Relaxed structures from a DFT study of O2 on Se's site in free-standing monolayer 1T-PtSe2

They can include metastable forms and reference structures, such as a clean host or a free molecule. Learned potentials proposed many of the starting structures, and made any amorphous part.

A slab (O2Pt25Se49, charge -1, net moment 1 μB), relaxed in r2SCAN+rVV10:
76
Lattice="18.4222 0 0 -9.2111 15.9541 0 0 0 19" pbc="T T F"
Se 14.634 4.316 7.501
Se 9.216 13.708 7.511
Se 1.838 1.097 7.647
Se 5.524 1.062 7.603
Se 9.205 1.063 7.577
Se 12.893 1.062 7.557
Se 16.606 1.08 7.593
Se 3.685 4.249 7.62
Se 7.368 4.259 7.587
Se 11.032 4.262 7.57
Se -1.829 7.42 7.604
Se 1.843 7.423 7.62
Se 5.523 7.435 7.604
Se 9.206 7.443 7.592
Se 12.886 7.457 7.589
Se -3.69 10.624 7.596
Se 0.001 10.619 7.589
Se 3.686 10.617 7.59
Se 7.364 10.611 7.586
Se 11.059 10.619 7.594
Se -5.533 13.834 7.599
Se -1.846 13.82 7.583
Se 1.841 13.816 7.571
Se 5.532 13.816 7.564
Se 0.028 4.205 7.668
Pt 3.684 0.002 8.937
Pt 5.535 3.186 8.923
Pt 9.209 3.185 8.909
Pt 12.893 3.191 8.878
Pt 16.543 3.188 8.867
Pt 0.003 6.359 8.949
Pt 3.685 6.37 8.944
Pt 7.369 6.377 8.923
Pt 11.052 6.378 8.91
Pt 14.734 6.367 8.904
Pt -5.525 9.57 8.931
Pt -1.841 9.558 8.916
Pt 1.842 9.561 8.922
Pt 5.524 9.565 8.924
Pt 9.21 9.569 8.918
Pt -3.687 12.759 8.913
Pt 0.001 12.754 8.903
Pt 3.688 12.758 8.895
Pt 7.375 12.761 8.891
Pt 11.046 12.764 8.907
Pt -1.84 15.946 8.911
Pt 1.845 15.949 8.889
Pt 9.207 15.944 8.861
Pt 5.531 15.952 8.878
Pt 1.878 3.187 8.996
Se 7.378 2.113 10.241
Se 11.063 2.117 10.217
Se 14.744 2.125 10.19
Se -1.857 5.273 10.23
Se 9.215 5.309 10.237
Se 12.893 5.305 10.222
Se -3.675 8.493 10.247
Se 7.369 8.507 10.247
Se 11.053 8.503 10.245
Se -5.527 11.709 10.248
Se -1.84 11.692 10.231
Se 1.845 11.7 10.229
Se 5.528 11.709 10.229
Se 9.207 11.702 10.231
Se -7.406 14.906 10.221
Se -3.673 14.877 10.245
Se 0.009 14.882 10.224
Se 3.685 14.886 10.21
Se 7.386 14.909 10.189
Se 3.723 2.117 10.281
O 0.415 2.321 10.284
Se 1.849 5.327 10.298
Se 5.537 5.309 10.257
Se -0.003 8.508 10.252
Se 3.681 8.509 10.258
O 0.785 2.134 11.499

A slab (O2Pt25Se49, charge -1, net moment 3 μB), relaxed in r2SCAN+rVV10:
76
Lattice="18.4222 0 0 -9.2111 15.9541 0 0 0 19" pbc="T T F"
Se 3.815 4.32 7.557
Se 7.39 4.258 7.645
Se 14.612 4.315 7.574
Se -1.849 7.439 7.641
Se 1.843 7.44 7.634
Se 5.546 7.461 7.638
Se 12.88 7.458 7.649
Se -0.003 10.635 7.646
Se 5.502 1.054 7.675
Se 9.209 1.068 7.664
Se 12.912 1.058 7.678
Se -0.007 4.208 7.693
Se 11.04 4.255 7.654
Se 9.213 7.452 7.653
Se -3.695 10.639 7.66
Se 3.691 10.639 7.654
Se 7.376 10.643 7.665
Se 11.048 10.637 7.665
Se -5.538 13.831 7.695
Se -1.85 13.826 7.661
Se 1.845 13.827 7.66
Se 5.533 13.83 7.69
Se 9.217 13.841 7.709
Se 1.791 1.05 7.764
Se 16.62 1.05 7.762
Pt 1.873 3.211 8.946
Pt 3.694 6.379 8.946
Pt 3.673 0 9.031
Pt 7.362 -0.001 8.986
Pt 11.053 -0.001 8.987
Pt 5.529 3.197 8.965
Pt 9.21 3.188 8.992
Pt 12.891 3.196 8.978
Pt 16.554 3.204 8.973
Pt -0.001 6.372 8.961
Pt 7.371 6.383 8.972
Pt 11.051 6.383 8.978
Pt 14.729 6.377 8.961
Pt -5.528 9.575 8.989
Pt -1.844 9.566 8.969
Pt 1.841 9.566 8.964
Pt 5.527 9.575 8.982
Pt 9.211 9.572 8.99
Pt -3.686 12.762 8.995
Pt -0.002 12.76 8.977
Pt 3.681 12.761 8.992
Pt 7.367 12.759 9.012
Pt 11.054 12.756 9.011
Pt 5.527 15.952 9.03
Pt 9.202 15.91 9.108
Se 7.354 2.123 10.313
Se 11.06 2.12 10.319
Se 3.673 2.163 10.297
Se 14.745 2.154 10.309
Se -1.845 5.305 10.274
Se 1.85 5.303 10.261
Se 5.527 5.322 10.286
Se 9.209 5.318 10.304
Se 12.893 5.321 10.298
Se -3.677 8.5 10.299
Se 0 8.507 10.287
Se 3.676 8.498 10.29
Se 7.364 8.505 10.306
Se 11.054 8.505 10.31
Se -5.519 11.694 10.327
Se -1.838 11.69 10.303
Se 1.835 11.689 10.3
Se 5.515 11.693 10.322
Se 9.21 11.688 10.331
Se -3.671 14.885 10.328
Se -0.004 14.887 10.303
Se 3.662 14.882 10.327
O -0.145 1.588 10.437
Se -7.35 14.859 10.382
Se 7.331 14.851 10.382
O 0.652 1.6 11.443

A slab (O2Pt25Se49, charge -1, net moment 1 μB), relaxed in r2SCAN+rVV10:
76
Lattice="18.4222 0 0 -9.2111 15.9541 0 0 0 19" pbc="T T F"
Se 0.029 4.311 7.882
Se -1.887 7.469 7.921
Se 9.217 1.07 8.043
Se 12.906 1.073 7.999
Se 16.622 1.053 7.969
Se 14.742 4.239 7.98
Se 11.042 4.255 8.049
Se 1.893 7.444 8.036
Se 12.846 7.444 8.008
Se -3.724 10.635 7.97
Se 0.013 10.638 7.975
Se 9.211 13.74 8.003
Se -5.568 13.837 8.014
Se -1.837 13.839 7.999
Se 1.865 13.83 8.007
Se 5.546 13.819 8.024
Se 5.551 1.073 8.107
Se 7.325 4.256 8.127
Se 5.5 7.394 8.149
Se 9.162 7.426 8.111
Se 3.708 10.622 8.052
Se 7.354 10.608 8.084
Se 11.015 10.633 8.054
Se 1.867 1.135 8.153
Se 3.596 4.145 8.3
Pt -1.784 3.209 9.203
Pt 0.004 0.032 9.336
Pt 11.079 0 9.338
Pt 14.769 0.013 9.307
Pt 12.927 3.19 9.333
Pt -0.035 6.425 9.254
Pt 14.732 6.38 9.288
Pt -1.857 9.581 9.277
Pt 1.839 9.577 9.343
Pt 12.884 9.567 9.337
Pt -3.693 12.755 9.304
Pt 0.01 12.76 9.313
Pt 3.7 12.767 9.348
Pt 1.587 3.245 9.432
Pt 9.222 3.184 9.389
Pt 11.046 6.374 9.383
Pt 5.511 9.556 9.419
Pt 9.196 9.569 9.412
Pt 7.376 12.775 9.372
Pt 11.038 12.779 9.374
Pt -5.494 15.943 9.427
Pt -1.811 15.933 9.379
Pt 5.527 3.136 9.529
Pt 3.635 6.351 9.477
Pt 7.343 6.362 9.472
O -0.15 2.399 10.196
Se 14.841 2.15 10.597
Se -1.826 5.31 10.571
Se -3.669 8.509 10.625
Se -0.04 8.522 10.617
Se -1.843 11.691 10.616
Se 7.389 14.932 10.648
Se 11.094 2.119 10.674
Se 9.229 5.296 10.743
Se 12.93 5.316 10.656
Se 1.663 5.385 10.725
Se 3.636 8.529 10.738
Se 11.068 8.507 10.701
Se -5.512 11.7 10.661
Se 1.835 11.708 10.656
Se 5.522 11.716 10.703
Se 9.209 11.716 10.71
Se -3.635 14.817 10.694
Se -7.4 14.92 10.693
Se 0.041 14.862 10.669
Se 3.715 14.905 10.654
Se 7.449 2.079 10.756
Se 5.489 5.297 10.824
Se 7.355 8.512 10.763
Se 4.066 1.814 11.01
O 2.528 2.59 11.118

A slab (O2Pt25Se49, charge -2), relaxed in r2SCAN+rVV10:
76
Lattice="18.4222 0 0 -9.2111 15.9541 0 0 0 19" pbc="T T F"
Se 1.832 1.07 7.697
Se 5.532 1.069 7.716
Se 9.218 1.072 7.728
Se 12.904 1.07 7.716
Se 16.604 1.07 7.697
Se 0.007 4.231 7.697
Se 3.776 4.3 7.659
Se 7.398 4.259 7.738
Se 11.037 4.259 7.738
Se 14.657 4.301 7.658
Se -1.843 7.436 7.716
Se 1.856 7.436 7.716
Se 5.551 7.457 7.738
Se 12.883 7.457 7.738
Se -3.689 10.627 7.728
Se 0.007 10.628 7.71
Se 3.701 10.627 7.728
Se 7.371 10.609 7.738
Se 11.064 10.609 7.738
Se 9.218 13.725 7.659
Se -5.529 13.82 7.716
Se -1.84 13.826 7.71
Se 1.853 13.826 7.71
Se 5.542 13.82 7.716
Se 9.217 7.442 7.761
Pt 3.677 0.005 9.024
Pt 7.37 -0.001 9.04
Pt 11.065 -0.001 9.04
Pt 14.759 0.005 9.024
Pt -1.842 3.191 8.967
Pt 1.854 3.19 8.968
Pt 5.517 3.187 9.047
Pt 12.918 3.187 9.048
Pt -3.67 6.365 9.047
Pt 0.006 6.361 9.024
Pt 3.682 6.365 9.047
Pt -1.835 9.563 9.04
Pt 1.848 9.563 9.04
Pt -7.37 12.774 9.047
Pt -3.683 12.763 9.04
Pt 0.007 12.76 9.032
Pt 3.696 12.763 9.04
Pt 7.383 12.774 9.047
Pt -9.204 15.944 8.968
Pt 9.217 3.185 9.074
Pt 7.369 6.374 9.075
Pt 11.066 6.374 9.075
Pt -5.518 9.571 9.074
Pt 5.531 9.57 9.074
Pt 9.218 9.577 9.075
O 0.008 2.124 10.037
Se 3.638 2.126 10.341
Se 14.799 2.127 10.34
Se -1.811 5.266 10.34
Se 1.824 5.266 10.34
Se -7.391 14.932 10.341
Se 7.405 14.933 10.34
Se 7.363 2.11 10.385
Se 11.072 2.11 10.385
Se 5.514 5.303 10.379
Se 9.217 5.308 10.398
Se 12.921 5.304 10.379
Se -3.66 8.502 10.384
Se 0.006 8.498 10.358
Se 3.673 8.502 10.384
Se 7.369 8.509 10.397
Se 11.066 8.509 10.397
Se -5.514 11.714 10.384
Se -1.832 11.698 10.36
Se 1.845 11.698 10.359
Se 5.527 11.714 10.384
Se 9.218 11.719 10.378
Se -3.684 14.891 10.359
Se 0.007 14.883 10.36
Se 3.697 14.891 10.359
O 0.008 2.125 11.342

A slab (O2Pt25Se49, charge -2, net moment 2 μB), relaxed in r2SCAN+rVV10:
76
Lattice="18.4222 0 0 -9.2111 15.9541 0 0 0 19" pbc="T T F"
Se 1.838 1.068 7.682
Se 5.529 1.077 7.73
Se 9.213 1.056 7.738
Se 12.895 1.077 7.731
Se 16.586 1.066 7.68
Se 0.002 4.25 7.679
Se 3.741 4.286 7.708
Se 14.692 4.282 7.715
Se -1.853 7.441 7.73
Se 1.856 7.442 7.729
Se -3.676 10.64 7.737
Se 0.002 10.639 7.731
Se 3.678 10.641 7.734
Se -5.535 13.821 7.729
Se -1.841 13.826 7.733
Se 1.842 13.825 7.731
Se 5.538 13.819 7.728
Se 9.213 13.765 7.708
Se 7.384 4.26 7.777
Se 11.044 4.26 7.78
Se 9.214 7.445 7.795
Se 5.542 7.452 7.776
Se 12.887 7.451 7.78
Se 7.372 10.622 7.775
Se 11.057 10.622 7.777
Pt 0 0.017 8.974
Pt 3.674 0.008 9.032
Pt 14.751 0.007 9.031
Pt -1.822 3.181 8.976
Pt 1.829 3.184 8.974
Pt 0.002 6.369 9.031
Pt 7.366 0.011 9.061
Pt 11.058 0.011 9.061
Pt 5.515 3.191 9.072
Pt 9.214 3.179 9.104
Pt 12.912 3.189 9.074
Pt -3.673 6.37 9.074
Pt 3.679 6.372 9.07
Pt 7.368 6.38 9.108
Pt 11.058 6.38 9.11
Pt -5.514 9.577 9.103
Pt -1.848 9.564 9.061
Pt 1.852 9.566 9.06
Pt 5.52 9.578 9.1
Pt 9.214 9.575 9.108
Pt -7.373 12.776 9.071
Pt -3.694 12.761 9.061
Pt 0.002 12.764 9.056
Pt 3.696 12.761 9.06
Pt 7.377 12.775 9.069
O -0.01 2.135 10.007
Se 3.626 2.13 10.35
Se 1.816 5.267 10.349
Se -7.399 14.942 10.35
Se 7.401 14.941 10.349
Se 7.351 2.122 10.412
Se 11.076 2.122 10.414
Se 14.801 2.127 10.352
Se -1.809 5.266 10.352
Se 5.511 5.311 10.411
Se 9.213 5.337 10.443
Se 12.914 5.309 10.414
Se -3.668 8.494 10.414
Se 0.003 8.495 10.373
Se 3.672 8.496 10.409
Se 7.39 8.498 10.443
Se 11.038 8.499 10.444
Se -5.53 11.72 10.411
Se -1.843 11.699 10.375
Se 1.846 11.7 10.376
Se 5.534 11.719 10.409
Se 9.211 11.718 10.411
Se -3.696 14.898 10.373
Se 0.001 14.894 10.375
Se 3.699 14.897 10.373
O -0.018 2.14 11.321

A slab (O2Pt25Se49), relaxed in HSE06:
76
Lattice="18.4601 0 0 -9.23 15.9869 0 0 0 19" pbc="T T F"
Se 16.6 1.037 7.925
Se 0.035 4.287 7.902
Se 12.913 1.076 8.022
Se 14.796 4.249 8.034
Se -1.887 7.479 7.97
Se -3.727 10.662 8.035
Se 0.009 10.656 8.038
Se 1.916 1.121 8.117
Se 5.57 1.078 8.136
Se 9.231 1.077 8.079
Se 11.065 4.284 8.086
Se 1.888 7.455 8.081
Se 12.885 7.473 8.074
Se 3.708 10.649 8.109
Se 11.033 10.701 8.141
Se 5.549 13.84 8.071
Se -5.574 13.858 8.068
Se -1.842 13.864 8.057
Se 1.86 13.854 8.06
Se 7.338 4.286 8.162
Se 5.503 7.429 8.207
Se 9.184 7.475 8.172
Se 7.378 10.679 8.167
Se 9.233 13.96 8.182
Se 3.585 4.166 8.342
Pt -1.787 3.165 9.2
Pt 14.776 0.017 9.305
Pt -0.012 0.14 9.329
Pt 12.947 3.203 9.338
Pt -0.033 6.409 9.267
Pt 14.767 6.386 9.317
Pt -1.86 9.592 9.313
Pt -3.697 12.784 9.345
Pt 11.092 0.005 9.355
Pt 1.6 3.204 9.432
Pt 9.238 3.204 9.399
Pt 11.068 6.403 9.412
Pt 1.84 9.589 9.375
Pt 12.907 9.605 9.38
Pt -7.402 12.845 9.436
Pt 0.007 12.784 9.35
Pt 3.698 12.796 9.382
Pt 7.39 12.839 9.43
Pt -5.492 15.979 9.43
Pt -1.815 15.973 9.4
Pt 5.538 3.153 9.535
Pt 3.639 6.363 9.5
Pt 7.358 6.392 9.498
Pt 5.526 9.597 9.456
Pt 9.216 9.615 9.467
O -0.13 2.188 10.104
Se 14.855 2.149 10.577
Se -1.824 5.272 10.555
Se -3.686 8.515 10.627
Se -0.039 8.507 10.618
Se -1.848 11.71 10.635
Se 7.457 2.102 10.74
Se 11.113 2.136 10.657
Se 1.666 5.348 10.707
Se 9.246 5.316 10.738
Se 12.95 5.323 10.657
Se 3.652 8.54 10.735
Se 11.088 8.534 10.724
Se -5.531 11.741 10.68
Se 1.837 11.726 10.67
Se 5.535 11.758 10.716
Se -3.647 14.864 10.699
Se 0.037 14.902 10.673
Se 3.717 14.949 10.652
Se -7.422 15.03 10.702
Se 7.393 15.039 10.654
Se 5.506 5.312 10.82
Se 7.371 8.542 10.781
Se 9.225 11.77 10.756
Se 4.095 1.816 11.002
O 2.557 2.569 11.098

A slab (O2Pt25Se49, charge -1, net moment 1 μB), relaxed in HSE06:
76
Lattice="18.4601 0 0 -9.23 15.9869 0 0 0 19" pbc="T T F"
Se 0.032 4.331 7.898
Se -1.891 7.488 7.921
Se 12.941 1.073 8.021
Se 16.674 1.062 8.015
Se 14.771 4.244 7.992
Se 1.898 7.462 8.037
Se 12.871 7.45 8.009
Se 11.039 10.634 8.044
Se -3.732 10.658 7.97
Se 0.014 10.664 7.978
Se 9.226 13.723 7.984
Se 5.559 13.847 8.034
Se -5.578 13.864 8.02
Se -1.842 13.87 8.007
Se 1.87 13.861 8.016
Se 5.554 1.075 8.124
Se 9.236 1.07 8.059
Se 7.341 4.254 8.141
Se 11.069 4.252 8.066
Se 9.183 7.423 8.111
Se 3.717 10.645 8.053
Se 7.367 10.611 8.078
Se 1.851 1.14 8.19
Se 5.512 7.401 8.152
Se 3.605 4.154 8.312
Pt -1.776 3.234 9.212
Pt -0.034 6.449 9.24
Pt 0.008 -0.001 9.341
Pt 14.807 0.009 9.307
Pt 12.958 3.192 9.331
Pt 14.763 6.394 9.267
Pt -1.862 9.604 9.256
Pt 1.844 9.599 9.323
Pt 12.909 9.582 9.312
Pt -3.701 12.78 9.287
Pt 0.01 12.788 9.298
Pt 3.707 12.792 9.333
Pt 7.388 12.774 9.346
Pt 11.063 12.779 9.342
Pt 1.874 15.985 9.331
Pt 9.242 3.185 9.385
Pt 1.583 3.268 9.444
Pt 11.07 6.38 9.367
Pt 5.524 9.571 9.398
Pt 9.216 9.573 9.383
Pt -5.513 15.969 9.42
Pt -1.819 15.965 9.37
Pt 5.538 3.14 9.521
Pt 3.643 6.366 9.46
Pt 7.359 6.367 9.456
O -0.151 2.518 10.227
Se -1.834 5.347 10.537
Se 11.118 2.118 10.649
Se 14.879 2.156 10.574
Se 12.96 5.329 10.622
Se -3.679 8.526 10.578
Se -0.04 8.549 10.578
Se -5.522 11.714 10.617
Se -1.848 11.716 10.577
Se 1.839 11.731 10.618
Se 0.039 14.891 10.635
Se 3.723 14.929 10.623
Se 7.403 14.925 10.614
Se 7.458 2.08 10.728
Se 9.249 5.304 10.71
Se 1.672 5.416 10.691
Se 3.645 8.546 10.694
Se 7.372 8.524 10.72
Se 11.091 8.519 10.657
Se 5.53 11.729 10.663
Se 9.229 11.718 10.659
Se -3.648 14.846 10.659
Se -7.411 14.91 10.655
Se 5.501 5.31 10.788
Se 4.065 1.819 10.985
O 2.547 2.606 11.102

A slab (O2Pt25Se49, charge -1, net moment 1 μB), relaxed in HSE06:
76
Lattice="18.4601 0 0 -9.23 15.9869 0 0 0 19" pbc="T T F"
Se 3.82 4.342 7.502
Se 14.641 4.342 7.502
Se 5.525 1.076 7.603
Se 9.231 1.086 7.592
Se 12.936 1.076 7.603
Se 0.001 4.228 7.63
Se 7.403 4.284 7.584
Se 11.058 4.284 7.584
Se -1.85 7.467 7.574
Se 1.852 7.467 7.574
Se 5.557 7.492 7.581
Se 9.23 7.487 7.59
Se 12.904 7.492 7.58
Se -3.7 10.673 7.59
Se 0.001 10.669 7.577
Se 3.701 10.673 7.59
Se 7.391 10.679 7.604
Se 11.071 10.679 7.604
Se -5.545 13.871 7.62
Se -1.85 13.868 7.589
Se 1.851 13.868 7.589
Se 5.546 13.871 7.62
Se 9.231 13.887 7.644
Se 1.808 1.061 7.679
Se 16.653 1.061 7.679
Pt 3.692 0.012 8.932
Pt 7.383 0.013 8.893
Pt 11.078 0.013 8.893
Pt 14.77 0.012 8.932
Pt 1.88 3.22 8.87
Pt 5.549 3.219 8.881
Pt 9.231 3.211 8.901
Pt 12.912 3.22 8.88
Pt 16.581 3.22 8.869
Pt 0.001 6.395 8.875
Pt 3.705 6.409 8.868
Pt 7.389 6.414 8.889
Pt 11.073 6.414 8.889
Pt 14.756 6.409 8.867
Pt -5.538 9.61 8.9
Pt -1.845 9.599 8.878
Pt 1.846 9.599 8.878
Pt 5.539 9.61 8.9
Pt 9.231 9.61 8.906
Pt -7.382 12.803 8.924
Pt -3.689 12.802 8.901
Pt 0.001 12.8 8.885
Pt 3.69 12.802 8.901
Pt 7.383 12.803 8.924
Pt 9.231 15.965 9.002
O 0.002 1.674 10.248
Se 7.38 2.138 10.203
Se 11.082 2.139 10.202
Se 3.694 2.172 10.187
Se 14.767 2.172 10.186
Se -1.855 5.328 10.155
Se 1.856 5.328 10.156
Se 5.542 5.347 10.183
Se 9.231 5.344 10.196
Se 12.919 5.347 10.183
Se -3.683 8.535 10.187
Se 0.001 8.538 10.177
Se 3.685 8.535 10.187
Se 7.382 8.54 10.202
Se 11.079 8.54 10.202
Se -5.527 11.736 10.214
Se -1.838 11.729 10.189
Se 1.839 11.729 10.188
Se 5.528 11.736 10.213
Se 9.23 11.732 10.224
Se -3.672 14.928 10.212
Se 0.001 14.931 10.189
Se 3.673 14.928 10.211
Se -7.355 14.911 10.262
Se 7.357 14.911 10.261
O 0.001 1.44 11.498

A slab (O2Pt25Se49, charge -2), relaxed in HSE06:
76
Lattice="18.4601 0 0 -9.23 15.9869 0 0 0 19" pbc="T T F"
Se 9.214 13.351 7.775
Se 0.032 4.375 8.02
Se -1.89 7.502 7.994
Se 11.046 10.6 8.042
Se -3.736 10.664 8.008
Se 0.014 10.682 8.023
Se -1.844 13.892 8.047
Se 9.236 1.082 8.125
Se 12.953 1.09 8.099
Se 11.074 4.242 8.14
Se 14.77 4.245 8.073
Se 9.179 7.389 8.147
Se 12.865 7.442 8.053
Se 1.899 7.476 8.118
Se 3.718 10.648 8.099
Se 7.351 10.573 8.081
Se -5.585 13.89 8.053
Se 1.871 13.882 8.06
Se 5.562 13.867 8.069
Se 5.541 1.095 8.199
Se 16.73 1.104 8.169
Se 7.337 4.245 8.219
Se 5.509 7.389 8.21
Se 1.798 1.184 8.338
Se 3.602 4.158 8.408
Pt -1.769 3.296 9.343
Pt -3.702 6.416 9.335
Pt -0.036 6.491 9.34
Pt -1.865 9.628 9.307
Pt 12.91 9.578 9.348
Pt 7.385 12.733 9.328
Pt 11.058 12.741 9.318
Pt -3.711 12.795 9.316
Pt 0.008 12.806 9.34
Pt 11.109 0.007 9.392
Pt 14.831 0.015 9.378
Pt 12.966 3.197 9.418
Pt 11.07 6.376 9.423
Pt 1.844 9.623 9.382
Pt 5.518 9.565 9.444
Pt 9.213 9.558 9.387
Pt 3.713 12.805 9.369
Pt -1.826 15.975 9.428
Pt 9.243 3.186 9.462
Pt 3.644 6.385 9.542
Pt 7.358 6.364 9.517
Pt -9.215 15.977 9.451
Pt -5.541 15.979 9.487
Pt 5.533 3.146 9.609
Pt 1.573 3.33 9.581
O -0.165 2.816 10.48
Se -1.849 5.415 10.641
Se -3.664 8.545 10.646
Se -5.523 11.722 10.646
Se -1.855 11.741 10.616
Se 9.228 11.702 10.635
Se 7.432 14.862 10.617
Se 11.12 2.117 10.727
Se 14.887 2.16 10.667
Se 12.962 5.347 10.693
Se 11.087 8.529 10.684
Se -0.044 8.604 10.653
Se 5.527 11.735 10.702
Se 1.839 11.756 10.662
Se -7.433 14.846 10.658
Se -3.657 14.846 10.704
Se 0.036 14.898 10.687
Se 3.728 14.927 10.673
Se 7.457 2.077 10.806
Se 9.251 5.31 10.779
Se 1.677 5.487 10.805
Se 7.376 8.533 10.753
Se 3.626 8.567 10.774
Se 5.501 5.324 10.868
Se 4.047 1.823 11.064
O 2.553 2.652 11.225

A slab (O2Pt25Se49, charge -2), relaxed in HSE06:
76
Lattice="18.4601 0 0 -9.23 15.9869 0 0 0 19" pbc="T T F"
Se 14.311 4.527 7.529
Se 12.927 1.076 7.846
Se 10.991 4.294 7.84
Se -1.852 7.451 7.846
Se 12.853 7.519 7.84
Se 1.913 1.027 7.856
Se 5.546 1.076 7.893
Se 9.22 1.087 7.874
Se 16.681 1.1 7.926
Se 0.004 4.188 7.926
Se 3.657 4.261 7.943
Se 7.369 4.309 7.885
Se 1.85 7.444 7.915
Se 9.16 7.501 7.908
Se 0.008 10.648 7.873
Se 11.029 10.649 7.885
Se -3.715 10.656 7.874
Se 3.692 10.658 7.924
Se -5.543 13.843 7.893
Se -1.841 13.853 7.866
Se 1.858 13.853 7.873
Se 5.554 13.86 7.915
Se 9.214 13.887 7.942
Se 5.495 7.47 7.96
Se 7.354 10.69 7.96
Pt 12.869 3.238 9.088
Pt 16.593 3.209 9.126
Pt 14.706 6.42 9.089
Pt 0.081 0.047 9.193
Pt 7.391 -0.001 9.179
Pt 11.082 0.015 9.157
Pt 14.788 0.043 9.17
Pt 1.846 3.104 9.193
Pt 5.526 3.195 9.197
Pt 9.198 3.209 9.189
Pt -0.028 6.356 9.17
Pt 7.35 6.407 9.235
Pt 11.035 6.419 9.155
Pt -1.856 9.58 9.157
Pt 1.832 9.583 9.204
Pt 9.202 9.616 9.235
Pt 12.895 9.614 9.189
Pt -7.388 12.802 9.197
Pt -3.688 12.784 9.179
Pt 0.003 12.788 9.171
Pt 3.693 12.806 9.204
Pt -5.511 15.971 9.2
Pt 3.653 6.369 9.251
Pt 5.514 9.606 9.256
Pt 7.387 12.836 9.251
O 0.524 1.829 10.384
Se 14.75 2.222 10.369
Se -1.933 5.3 10.369
Se 12.894 5.345 10.398
Se 3.68 2.097 10.515
Se 7.356 2.11 10.507
Se 11.071 2.134 10.468
Se 1.778 5.25 10.506
Se 5.518 5.303 10.538
Se 9.218 5.333 10.49
Se -3.697 8.529 10.468
Se -0.031 8.509 10.473
Se 3.654 8.521 10.54
Se 11.066 8.535 10.49
Se -1.84 11.714 10.468
Se 1.833 11.731 10.494
Se -5.533 11.759 10.507
Se 5.524 11.759 10.54
Se 9.242 11.754 10.538
Se -7.36 14.949 10.515
Se -3.66 14.903 10.498
Se 0.011 14.921 10.468
Se 3.691 14.956 10.473
Se 7.418 15.019 10.505
Se 7.363 8.539 10.556
O 1.216 1.429 11.471

A slab (O2Pt25Se49), relaxed in rev-vdW-DF2:
76
Lattice="18.5935 0 0 -9.2967 16.1024 0 0 0 19" pbc="T T F"
Se 16.721 1.039 7.897
Se 0.033 4.311 7.877
Se -1.898 7.524 7.95
Se 13.008 1.078 7.998
Se 14.9 4.277 8.012
Se -3.752 10.729 8.012
Se 0.011 10.725 8.016
Se 1.876 13.947 8.037
Se 5.59 13.933 8.047
Se -5.614 13.951 8.04
Se -1.852 13.955 8.031
Se 1.934 1.121 8.087
Se 5.617 1.077 8.11
Se 9.301 1.078 8.055
Se 7.391 4.31 8.137
Se 11.145 4.309 8.062
Se 1.901 7.5 8.059
Se 9.251 7.521 8.148
Se 12.98 7.52 8.053
Se 3.735 10.719 8.087
Se 7.431 10.747 8.144
Se 11.115 10.768 8.117
Se 5.543 7.475 8.183
Se 9.301 14.043 8.152
Se 3.615 4.188 8.317
Pt -1.804 3.182 9.195
Pt 14.884 0.011 9.303
Pt -0.009 0.13 9.315
Pt 13.04 3.22 9.338
Pt -0.033 6.447 9.269
Pt 14.874 6.425 9.32
Pt -1.872 9.654 9.316
Pt -3.723 12.869 9.342
Pt 0.008 12.869 9.35
Pt 11.174 -0.002 9.355
Pt 1.614 3.219 9.419
Pt 9.305 3.22 9.397
Pt 11.148 6.443 9.413
Pt 1.854 9.65 9.377
Pt 13.001 9.667 9.381
Pt -7.453 12.929 9.433
Pt 3.726 12.881 9.383
Pt 7.445 12.924 9.428
Pt -5.528 16.088 9.426
Pt -1.824 16.08 9.399
Pt 5.579 3.167 9.536
Pt 3.666 6.399 9.499
Pt 7.411 6.431 9.497
Pt 5.566 9.658 9.457
Pt 9.283 9.677 9.466
O -0.132 2.189 10.129
Se 14.963 2.157 10.599
Se -1.836 5.3 10.579
Se -0.038 8.562 10.644
Se 11.193 2.145 10.68
Se 1.682 5.375 10.732
Se 13.043 5.355 10.682
Se -3.712 8.57 10.653
Se 11.167 8.59 10.747
Se -5.569 11.82 10.702
Se -1.861 11.788 10.657
Se 1.851 11.803 10.694
Se 5.576 11.835 10.74
Se -3.668 14.962 10.721
Se 0.041 15.001 10.697
Se -7.474 15.135 10.718
Se 3.746 15.05 10.675
Se 7.453 15.143 10.671
Se 7.517 2.107 10.764
Se 5.546 5.341 10.843
Se 9.312 5.348 10.76
Se 3.68 8.59 10.758
Se 7.425 8.595 10.803
Se 9.294 11.849 10.777
Se 4.127 1.819 11.029
O 2.555 2.581 11.123
